Relaxed structures from a DFT study of these cases:
- a 2-atom Pd cluster on bare β-Mo2N(001)
- a single Pd adatom on bare β-Mo2N(001)
- a 3-atom Pd cluster on bare β-Mo2N(001)
- a 4-atom Pd cluster on bare β-Mo2N(001)
- a 5-atom Pd cluster on bare β-Mo2N(001)
- a 6-atom Pd cluster on bare β-Mo2N(001)

They can include metastable forms and reference structures, such as a clean host or a free molecule. Learned potentials proposed many of the starting structures, and made any amorphous part.

A slab (Mo64N32Pd6), relaxed in PBEsol with the first 48 atoms held:
102
Lattice="12.0144 0 0 0 12.0144 0 0 0 24.9" pbc="T T F"
Mo 3.004 0 2
Mo 9.011 0 2
Mo 0 3.004 2
Mo 6.007 3.004 2
Mo 3.004 6.007 2
Mo 9.011 6.007 2
Mo 0 9.011 2
Mo 6.007 9.011 2
N 4.505 1.502 2.11
N 10.513 1.502 2.11
N 1.502 4.505 2.11
N 7.509 4.505 2.11
N 4.505 7.509 2.11
N 10.513 7.509 2.11
N 1.502 10.513 2.11
N 7.509 10.513 2.11
Mo 0 0 2.221
Mo 6.007 0 2.221
Mo 3.004 3.004 2.221
Mo 9.011 3.004 2.221
Mo 0 6.007 2.221
Mo 6.007 6.007 2.221
Mo 3.004 9.011 2.221
Mo 9.011 9.011 2.221
Mo 1.502 1.502 3.975
Mo 7.509 1.502 3.975
Mo 4.505 4.505 3.975
Mo 10.513 4.505 3.975
Mo 1.502 7.509 3.975
Mo 7.509 7.509 3.975
Mo 4.505 10.513 3.975
Mo 10.513 10.513 3.975
N 3.004 0 4.085
N 9.011 0 4.085
N 0 3.004 4.085
N 6.007 3.004 4.085
N 3.004 6.007 4.085
N 9.011 6.007 4.085
N 0 9.011 4.085
N 6.007 9.011 4.085
Mo 4.505 1.502 4.196
Mo 10.513 1.502 4.196
Mo 1.502 4.505 4.196
Mo 7.509 4.505 4.196
Mo 4.505 7.509 4.196
Mo 10.513 7.509 4.196
Mo 1.502 10.513 4.196
Mo 7.509 10.513 4.196
Mo 2.994 3.013 5.926
N 1.507 1.502 6.068
N 7.512 1.488 6.069
N 4.505 4.5 6.067
N 10.503 4.508 6.067
N 1.499 7.519 6.067
N 7.506 7.507 6.057
Mo 9.009 9.013 6.143
N 4.519 10.509 6.069
N 10.514 10.515 6.057
Mo 6.032 11.989 6.145
Mo 0.008 0.013 6.167
Mo 6.031 3.016 6.231
Mo 9.005 2.989 6.166
Mo 11.964 2.966 6.22
Mo 5.994 5.999 6.167
Mo 11.99 6.032 6.155
Mo 3.042 6.058 6.22
Mo 3.018 9.017 6.166
Mo 2.991 11.99 6.231
Mo 9.034 6.026 6.258
Mo 6.028 9.021 6.269
Mo 11.995 8.988 6.258
Mo 9 11.993 6.268
N 2.985 3.022 7.943
Mo 1.495 4.512 7.939
Mo 10.511 7.512 7.947
Mo 4.479 1.528 7.983
Mo 10.567 1.563 7.99
Mo 7.498 4.478 7.984
Mo 4.443 7.453 7.989
Mo 7.533 7.516 8.022
Mo 1.528 10.523 7.984
Mo 7.525 10.496 7.957
Mo 10.505 10.488 8.022
Mo 1.385 1.433 8.079
Mo 7.45 1.56 8.07
Mo 10.6 4.444 8.057
Mo 4.574 4.621 8.079
Mo 1.563 7.42 8.057
Mo 4.447 10.573 8.07
N 9.026 3.007 8.29
N 6.073 6.075 8.318
N 11.968 6.054 8.287
N 3.001 8.996 8.289
N 9.024 8.997 8.332
N 6.095 11.929 8.297
N 11.946 11.948 8.318
Pd 2.836 0.013 9.766
Pd 0.326 3.075 9.816
Pd 5.99 3.165 9.764
Pd 2.932 5.68 9.816
Pd 3.261 2.742 10.097
Pd 5.364 0.637 10.223

A slab (Mo64N32Pd6), relaxed in PBEsol with the first 48 atoms held:
102
Lattice="12.0144 0 0 0 12.0144 0 0 0 24.9" pbc="T T F"
Mo 3.004 0 2
Mo 9.011 0 2
Mo 0 3.004 2
Mo 6.007 3.004 2
Mo 3.004 6.007 2
Mo 9.011 6.007 2
Mo 0 9.011 2
Mo 6.007 9.011 2
N 4.505 1.502 2.11
N 10.513 1.502 2.11
N 1.502 4.505 2.11
N 7.509 4.505 2.11
N 4.505 7.509 2.11
N 10.513 7.509 2.11
N 1.502 10.513 2.11
N 7.509 10.513 2.11
Mo 0 0 2.221
Mo 6.007 0 2.221
Mo 3.004 3.004 2.221
Mo 9.011 3.004 2.221
Mo 0 6.007 2.221
Mo 6.007 6.007 2.221
Mo 3.004 9.011 2.221
Mo 9.011 9.011 2.221
Mo 1.502 1.502 3.975
Mo 7.509 1.502 3.975
Mo 4.505 4.505 3.975
Mo 10.513 4.505 3.975
Mo 1.502 7.509 3.975
Mo 7.509 7.509 3.975
Mo 4.505 10.513 3.975
Mo 10.513 10.513 3.975
N 3.004 0 4.085
N 9.011 0 4.085
N 0 3.004 4.085
N 6.007 3.004 4.085
N 3.004 6.007 4.085
N 9.011 6.007 4.085
N 0 9.011 4.085
N 6.007 9.011 4.085
Mo 4.505 1.502 4.196
Mo 10.513 1.502 4.196
Mo 1.502 4.505 4.196
Mo 7.509 4.505 4.196
Mo 4.505 7.509 4.196
Mo 10.513 7.509 4.196
Mo 1.502 10.513 4.196
Mo 7.509 10.513 4.196
Mo 9.01 3.004 5.967
N 1.513 1.494 6.063
N 7.511 1.507 6.067
N 4.501 4.513 6.063
N 10.508 4.504 6.068
Mo 5.989 6.026 6.131
N 1.503 7.504 6.057
N 7.502 7.513 6.063
Mo 3.009 9.006 6.143
N 4.511 10.512 6.057
N 10.521 10.502 6.063
Mo 6.023 0.004 6.165
Mo 0.049 3.034 6.219
Mo 3.01 3.011 6.159
Mo 5.984 2.984 6.232
Mo 9.03 6.03 6.232
Mo 12.01 5.991 6.165
Mo 9.004 9.005 6.159
Mo 0.031 11.984 6.152
Mo 8.981 11.966 6.219
Mo 3.02 6.027 6.266
Mo 0.029 9.034 6.256
Mo 5.987 8.994 6.266
Mo 2.981 11.985 6.256
Mo 10.525 1.49 7.947
Mo 1.507 10.507 7.949
Mo 4.515 1.516 7.977
N 9.038 2.976 7.98
Mo 1.451 4.443 7.985
Mo 1.521 7.526 8.022
Mo 4.495 7.52 7.952
Mo 10.498 7.499 7.977
Mo 4.488 10.494 8.022
Mo 7.571 10.564 7.985
Mo 7.444 1.366 8.076
Mo 1.42 1.564 8.055
Mo 4.586 4.437 8.062
Mo 7.48 4.535 8.077
Mo 10.649 4.57 8.076
Mo 7.577 7.428 8.061
Mo 10.45 10.595 8.055
N 5.933 6.081 8.248
N 2.998 3.004 8.28
N 0.076 6.074 8.316
N 2.998 9.017 8.331
N 9.01 9.016 8.28
N 5.94 11.938 8.316
N 0.053 11.961 8.284
Pd 6.021 2.827 9.74
Pd 9.187 5.994 9.741
Pd 9.083 0.283 9.811
Pd 11.732 2.931 9.811
Pd 8.83 3.186 10.079
Pd 6.913 5.101 10.55

A slab (Mo64N32Pd6), relaxed in PBEsol with the first 48 atoms held:
102
Lattice="12.0144 0 0 0 12.0144 0 0 0 24.9" pbc="T T F"
Mo 3.004 0 2
Mo 9.011 0 2
Mo 0 3.004 2
Mo 6.007 3.004 2
Mo 3.004 6.007 2
Mo 9.011 6.007 2
Mo 0 9.011 2
Mo 6.007 9.011 2
N 4.505 1.502 2.11
N 10.513 1.502 2.11
N 1.502 4.505 2.11
N 7.509 4.505 2.11
N 4.505 7.509 2.11
N 10.513 7.509 2.11
N 1.502 10.513 2.11
N 7.509 10.513 2.11
Mo 0 0 2.221
Mo 6.007 0 2.221
Mo 3.004 3.004 2.221
Mo 9.011 3.004 2.221
Mo 0 6.007 2.221
Mo 6.007 6.007 2.221
Mo 3.004 9.011 2.221
Mo 9.011 9.011 2.221
Mo 1.502 1.502 3.975
Mo 7.509 1.502 3.975
Mo 4.505 4.505 3.975
Mo 10.513 4.505 3.975
Mo 1.502 7.509 3.975
Mo 7.509 7.509 3.975
Mo 4.505 10.513 3.975
Mo 10.513 10.513 3.975
N 3.004 0 4.085
N 9.011 0 4.085
N 0 3.004 4.085
N 6.007 3.004 4.085
N 3.004 6.007 4.085
N 9.011 6.007 4.085
N 0 9.011 4.085
N 6.007 9.011 4.085
Mo 4.505 1.502 4.196
Mo 10.513 1.502 4.196
Mo 1.502 4.505 4.196
Mo 7.509 4.505 4.196
Mo 4.505 7.509 4.196
Mo 10.513 7.509 4.196
Mo 1.502 10.513 4.196
Mo 7.509 10.513 4.196
Mo 8.993 9.015 5.939
Mo 5.994 0.021 6.138
N 1.507 1.493 6.061
N 7.506 1.51 6.07
Mo 3.028 2.984 6.147
N 4.516 4.506 6.06
N 10.521 4.505 6.073
Mo 0 6.008 6.06
N 1.506 7.495 6.078
N 7.505 7.514 6.063
N 4.492 10.512 6.057
N 10.509 10.503 6.079
Mo 9.01 0.008 6.238
Mo 9.018 3.016 6.182
Mo 6.025 6.017 6.179
Mo 8.98 5.979 6.239
Mo 0.03 9.029 6.228
Mo 2.986 9 6.18
Mo 5.971 8.987 6.249
Mo 12.013 12.002 6.17
Mo 3.033 0.018 6.261
Mo 0.021 3.01 6.26
Mo 5.988 2.983 6.259
Mo 3.013 5.998 6.266
Mo 1.539 4.46 7.926
Mo 4.5 7.507 7.945
Mo 1.524 1.522 8.026
Mo 4.52 1.489 7.953
Mo 10.469 1.462 7.982
Mo 4.503 4.488 8.027
Mo 7.556 4.542 8.002
Mo 10.486 7.54 8.03
N 8.985 9.023 7.961
Mo 1.446 10.457 7.995
Mo 4.542 10.495 8.024
Mo 7.53 10.529 7.952
Mo 7.561 1.437 8.062
Mo 10.412 4.529 8.071
N 0.141 5.867 8.11
Mo 7.475 7.413 8.069
Mo 1.499 7.62 8.077
Mo 10.626 10.622 8.088
N 5.981 0.011 8.295
N 0.076 0.075 8.327
N 3.057 2.963 8.338
N 8.991 2.981 8.32
N 5.949 5.976 8.34
N 3.058 9.036 8.34
Pd 9.024 6.159 9.836
Pd 11.914 9.018 9.823
Pd 8.994 11.83 9.782
Pd 11.77 6.286 10.044
Pd 9.116 9.017 10.026
Pd 10.431 7.628 11.717

A slab (Mo64N32Pd6, net moment 0.4 μB), relaxed in r2SCAN+rVV10 with the first 48 atoms held:
102
Lattice="12.0144 0 0 0 12.0144 0 0 0 24.9" pbc="T T F"
Mo 3.004 0 2
Mo 9.011 0 2
Mo 0 3.004 2
Mo 6.007 3.004 2
Mo 3.004 6.007 2
Mo 9.011 6.007 2
Mo 0 9.011 2
Mo 6.007 9.011 2
N 4.505 1.502 2.11
N 10.513 1.502 2.11
N 1.502 4.505 2.11
N 7.509 4.505 2.11
N 4.505 7.509 2.11
N 10.513 7.509 2.11
N 1.502 10.513 2.11
N 7.509 10.513 2.11
Mo 0 0 2.221
Mo 6.007 0 2.221
Mo 3.004 3.004 2.221
Mo 9.011 3.004 2.221
Mo 0 6.007 2.221
Mo 6.007 6.007 2.221
Mo 3.004 9.011 2.221
Mo 9.011 9.011 2.221
Mo 1.502 1.502 3.975
Mo 7.509 1.502 3.975
Mo 4.505 4.505 3.975
Mo 10.513 4.505 3.975
Mo 1.502 7.509 3.975
Mo 7.509 7.509 3.975
Mo 4.505 10.513 3.975
Mo 10.513 10.513 3.975
N 3.004 0 4.085
N 9.011 0 4.085
N 0 3.004 4.085
N 6.007 3.004 4.085
N 3.004 6.007 4.085
N 9.011 6.007 4.085
N 0 9.011 4.085
N 6.007 9.011 4.085
Mo 4.505 1.502 4.196
Mo 10.513 1.502 4.196
Mo 1.502 4.505 4.196
Mo 7.509 4.505 4.196
Mo 4.505 7.509 4.196
Mo 10.513 7.509 4.196
Mo 1.502 10.513 4.196
Mo 7.509 10.513 4.196
Mo 2.996 3.009 5.915
N 1.511 1.507 6.084
N 7.51 1.487 6.079
N 4.498 4.493 6.085
N 10.5 4.507 6.084
N 1.497 7.518 6.083
N 7.501 7.503 6.076
N 4.517 10.508 6.08
N 10.516 10.519 6.077
Mo 0.012 0.019 6.191
Mo 8.999 2.989 6.183
Mo 11.958 2.96 6.248
Mo 5.988 5.996 6.19
Mo 11.987 6.034 6.178
Mo 3.046 6.062 6.247
Mo 3.018 9.021 6.182
Mo 9.01 9.012 6.163
Mo 6.033 11.988 6.153
Mo 6.03 3.017 6.263
Mo 9.035 6.029 6.29
Mo 6.032 9.028 6.305
Mo 11.991 8.986 6.291
Mo 2.989 11.991 6.264
Mo 8.992 11.987 6.305
N 2.988 3.019 7.94
Mo 4.475 1.532 8.032
Mo 10.571 1.567 8.009
Mo 1.504 4.502 7.95
Mo 7.501 4.48 8.002
Mo 4.441 7.452 8.009
Mo 10.513 7.508 7.969
Mo 1.528 10.52 8.002
Mo 7.522 10.499 7.98
Mo 1.363 1.413 8.108
Mo 7.421 1.575 8.097
Mo 10.62 4.434 8.088
Mo 4.595 4.644 8.107
Mo 1.572 7.402 8.087
Mo 7.541 7.525 8.054
Mo 10.496 10.481 8.055
Mo 4.433 10.601 8.097
N 9.023 3.006 8.321
N 11.968 6.053 8.333
N 3.001 8.998 8.32
N 6.091 11.931 8.318
N 6.092 6.094 8.371
N 9.024 8.997 8.384
N 11.928 11.929 8.372
Pd 2.8 0.002 9.832
Pd 6.004 3.206 9.832
Pd 0.357 3.08 9.869
Pd 2.928 5.65 9.869
Pd 3.28 2.725 10.18
Pd 5.312 0.694 10.317

A slab (Mo64N32Pd6), relaxed in RPBE with the first 48 atoms held:
102
Lattice="12.0144 0 0 0 12.0144 0 0 0 24.9" pbc="T T F"
Mo 3.004 0 2
Mo 9.011 0 2
Mo 0 3.004 2
Mo 6.007 3.004 2
Mo 3.004 6.007 2
Mo 9.011 6.007 2
Mo 0 9.011 2
Mo 6.007 9.011 2
N 4.505 1.502 2.11
N 10.513 1.502 2.11
N 1.502 4.505 2.11
N 7.509 4.505 2.11
N 4.505 7.509 2.11
N 10.513 7.509 2.11
N 1.502 10.513 2.11
N 7.509 10.513 2.11
Mo 0 0 2.221
Mo 6.007 0 2.221
Mo 3.004 3.004 2.221
Mo 9.011 3.004 2.221
Mo 0 6.007 2.221
Mo 6.007 6.007 2.221
Mo 3.004 9.011 2.221
Mo 9.011 9.011 2.221
Mo 1.502 1.502 3.975
Mo 7.509 1.502 3.975
Mo 4.505 4.505 3.975
Mo 10.513 4.505 3.975
Mo 1.502 7.509 3.975
Mo 7.509 7.509 3.975
Mo 4.505 10.513 3.975
Mo 10.513 10.513 3.975
N 3.004 0 4.085
N 9.011 0 4.085
N 0 3.004 4.085
N 6.007 3.004 4.085
N 3.004 6.007 4.085
N 9.011 6.007 4.085
N 0 9.011 4.085
N 6.007 9.011 4.085
Mo 4.505 1.502 4.196
Mo 10.513 1.502 4.196
Mo 1.502 4.505 4.196
Mo 7.509 4.505 4.196
Mo 4.505 7.509 4.196
Mo 10.513 7.509 4.196
Mo 1.502 10.513 4.196
Mo 7.509 10.513 4.196
Mo 2.996 3.011 6.012
N 1.508 1.502 6.127
N 7.512 1.49 6.128
N 4.505 4.5 6.127
N 10.505 4.508 6.132
N 1.5 7.517 6.132
N 7.504 7.505 6.124
N 4.517 10.51 6.128
N 10.516 10.517 6.124
Mo 9.009 9.013 6.231
Mo 6.022 11.999 6.225
Mo 0.012 0.02 6.257
Mo 6.027 3.009 6.315
Mo 9.002 2.992 6.256
Mo 11.971 2.973 6.3
Mo 5.987 5.995 6.257
Mo 9.033 6.029 6.339
Mo 12.002 6.02 6.254
Mo 3.035 6.051 6.3
Mo 3.016 9.02 6.256
Mo 11.994 8.989 6.339
Mo 2.998 11.995 6.315
Mo 6.031 9.028 6.353
Mo 8.994 11.991 6.353
Mo 10.562 1.56 8.1
N 2.986 3.021 8.061
Mo 1.503 4.504 8.083
Mo 7.491 4.481 8.093
Mo 4.447 7.459 8.101
Mo 7.535 7.525 8.125
Mo 10.511 7.51 8.06
Mo 1.526 10.531 8.093
Mo 7.522 10.499 8.071
Mo 10.497 10.487 8.125
Mo 1.399 1.429 8.187
Mo 4.472 1.535 8.183
Mo 7.438 1.565 8.174
Mo 10.6 4.443 8.162
Mo 4.58 4.608 8.187
Mo 1.565 7.422 8.162
Mo 4.443 10.585 8.174
N 9.019 3.007 8.428
N 11.966 6.056 8.441
N 3.001 9.003 8.427
N 6.086 11.936 8.428
N 6.074 6.083 8.462
N 9.023 8.999 8.493
N 11.94 11.948 8.461
Pd 0.285 3.044 10.023
Pd 6.048 3.213 10.005
Pd 2.963 5.721 10.023
Pd 2.788 11.971 10.006
Pd 3.297 2.707 10.399
Pd 5.373 0.628 10.495

A slab (Mo64N32Pd6), relaxed in r2SCAN+rVV10 with the first 48 atoms held:
102
Lattice="12.0144 0 0 0 12.0144 0 0 0 24.9" pbc="T T F"
Mo 3.004 0 2
Mo 9.011 0 2
Mo 0 3.004 2
Mo 6.007 3.004 2
Mo 3.004 6.007 2
Mo 9.011 6.007 2
Mo 0 9.011 2
Mo 6.007 9.011 2
N 4.505 1.502 2.11
N 10.513 1.502 2.11
N 1.502 4.505 2.11
N 7.509 4.505 2.11
N 4.505 7.509 2.11
N 10.513 7.509 2.11
N 1.502 10.513 2.11
N 7.509 10.513 2.11
Mo 0 0 2.221
Mo 6.007 0 2.221
Mo 3.004 3.004 2.221
Mo 9.011 3.004 2.221
Mo 0 6.007 2.221
Mo 6.007 6.007 2.221
Mo 3.004 9.011 2.221
Mo 9.011 9.011 2.221
Mo 1.502 1.502 3.975
Mo 7.509 1.502 3.975
Mo 4.505 4.505 3.975
Mo 10.513 4.505 3.975
Mo 1.502 7.509 3.975
Mo 7.509 7.509 3.975
Mo 4.505 10.513 3.975
Mo 10.513 10.513 3.975
N 3.004 0 4.085
N 9.011 0 4.085
N 0 3.004 4.085
N 6.007 3.004 4.085
N 3.004 6.007 4.085
N 9.011 6.007 4.085
N 0 9.011 4.085
N 6.007 9.011 4.085
Mo 4.505 1.502 4.196
Mo 10.513 1.502 4.196
Mo 1.502 4.505 4.196
Mo 7.509 4.505 4.196
Mo 4.505 7.509 4.196
Mo 10.513 7.509 4.196
Mo 1.502 10.513 4.196
Mo 7.509 10.513 4.196
Mo 8.993 9.013 5.931
N 1.502 1.486 6.08
N 7.505 1.511 6.088
N 4.518 4.508 6.079
N 10.524 4.505 6.088
Mo 12.013 6.008 6.052
N 1.502 7.489 6.093
N 7.508 7.518 6.079
N 4.487 10.507 6.075
N 10.502 10.496 6.096
Mo 5.992 0.02 6.159
Mo 3.028 2.985 6.168
Mo 9.022 3.02 6.201
Mo 6.031 6.021 6.202
Mo 2.98 8.999 6.202
Mo 12.008 11.995 6.192
Mo 3.035 0.021 6.295
Mo 9.007 0.007 6.267
Mo 0.025 3.01 6.292
Mo 5.983 2.98 6.292
Mo 3.011 5.994 6.3
Mo 8.979 5.977 6.27
Mo 0.029 9.026 6.258
Mo 5.97 8.989 6.281
Mo 1.53 4.465 7.946
Mo 4.521 1.49 7.975
Mo 10.469 1.46 8
Mo 7.553 4.535 8.018
Mo 4.499 7.507 7.964
N 8.987 9.026 7.965
Mo 1.445 10.459 8.013
Mo 7.536 10.526 7.968
Mo 7.564 1.426 8.092
Mo 1.525 1.535 8.058
Mo 4.496 4.486 8.058
Mo 10.399 4.532 8.098
N 0.133 5.878 8.118
Mo 7.473 7.399 8.098
Mo 10.485 7.537 8.059
Mo 1.5 7.637 8.104
Mo 4.552 10.495 8.055
Mo 10.636 10.632 8.114
N 5.981 0.013 8.341
N 0.091 0.09 8.376
N 3.057 2.968 8.391
N 8.988 2.973 8.36
N 5.938 5.967 8.39
N 3.067 9.046 8.388
Pd 8.998 11.822 9.845
Pd 9.009 6.142 9.89
Pd 11.918 9.034 9.876
Pd 11.767 6.287 10.093
Pd 9.11 8.993 10.08
Pd 10.431 7.619 11.793

A slab (Mo64N32Pd6), relaxed in RPBE with the first 48 atoms held:
102
Lattice="12.0144 0 0 0 12.0144 0 0 0 24.9" pbc="T T F"
Mo 3.004 0 2
Mo 9.011 0 2
Mo 0 3.004 2
Mo 6.007 3.004 2
Mo 3.004 6.007 2
Mo 9.011 6.007 2
Mo 0 9.011 2
Mo 6.007 9.011 2
N 4.505 1.502 2.11
N 10.513 1.502 2.11
N 1.502 4.505 2.11
N 7.509 4.505 2.11
N 4.505 7.509 2.11
N 10.513 7.509 2.11
N 1.502 10.513 2.11
N 7.509 10.513 2.11
Mo 0 0 2.221
Mo 6.007 0 2.221
Mo 3.004 3.004 2.221
Mo 9.011 3.004 2.221
Mo 0 6.007 2.221
Mo 6.007 6.007 2.221
Mo 3.004 9.011 2.221
Mo 9.011 9.011 2.221
Mo 1.502 1.502 3.975
Mo 7.509 1.502 3.975
Mo 4.505 4.505 3.975
Mo 10.513 4.505 3.975
Mo 1.502 7.509 3.975
Mo 7.509 7.509 3.975
Mo 4.505 10.513 3.975
Mo 10.513 10.513 3.975
N 3.004 0 4.085
N 9.011 0 4.085
N 0 3.004 4.085
N 6.007 3.004 4.085
N 3.004 6.007 4.085
N 9.011 6.007 4.085
N 0 9.011 4.085
N 6.007 9.011 4.085
Mo 4.505 1.502 4.196
Mo 10.513 1.502 4.196
Mo 1.502 4.505 4.196
Mo 7.509 4.505 4.196
Mo 4.505 7.509 4.196
Mo 10.513 7.509 4.196
Mo 1.502 10.513 4.196
Mo 7.509 10.513 4.196
Mo 8.998 9.01 6.039
N 1.503 1.493 6.129
N 7.508 1.512 6.137
N 4.516 4.51 6.128
N 10.519 4.505 6.125
Mo -0.001 6.006 6.149
N 1.506 7.497 6.133
N 7.505 7.513 6.122
N 4.492 10.511 6.125
N 10.51 10.505 6.137
Mo 5.999 0.017 6.238
Mo 3.022 2.991 6.235
Mo 3.033 0.022 6.344
Mo 9.005 0.005 6.32
Mo 0.028 3.018 6.344
Mo 5.985 2.983 6.34
Mo 9.022 3.018 6.269
Mo 6.029 6.022 6.266
Mo 8.989 5.985 6.32
Mo 0.026 9.024 6.308
Mo 2.981 8.998 6.266
Mo 5.978 8.996 6.334
Mo 12.005 11.997 6.265
Mo 3.009 5.996 6.353
Mo 1.523 1.532 8.131
Mo 4.516 1.497 8.067
Mo 10.467 1.459 8.097
Mo 1.524 4.474 8.05
Mo 4.496 4.488 8.131
Mo 7.546 4.537 8.11
Mo 4.502 7.511 8.058
N 8.996 9.038 8.106
Mo 1.449 10.463 8.106
Mo 4.54 10.501 8.127
Mo 7.542 10.54 8.074
Mo 7.551 1.426 8.17
Mo 10.418 4.538 8.168
Mo 7.49 7.409 8.175
Mo 10.502 7.524 8.202
Mo 1.486 7.619 8.176
Mo 10.616 10.61 8.192
N 0.11 5.902 8.267
N 5.971 0.011 8.456
N 0.079 0.079 8.473
N 3.045 2.977 8.496
N 8.989 2.983 8.45
N 5.946 5.98 8.484
N 3.057 9.035 8.482
Pd 8.99 6.086 10.043
Pd 11.94 9.044 10.036
Pd 9.008 11.863 10.006
Pd 11.803 6.239 10.298
Pd 9.072 8.951 10.26
Pd 10.419 7.585 12.045
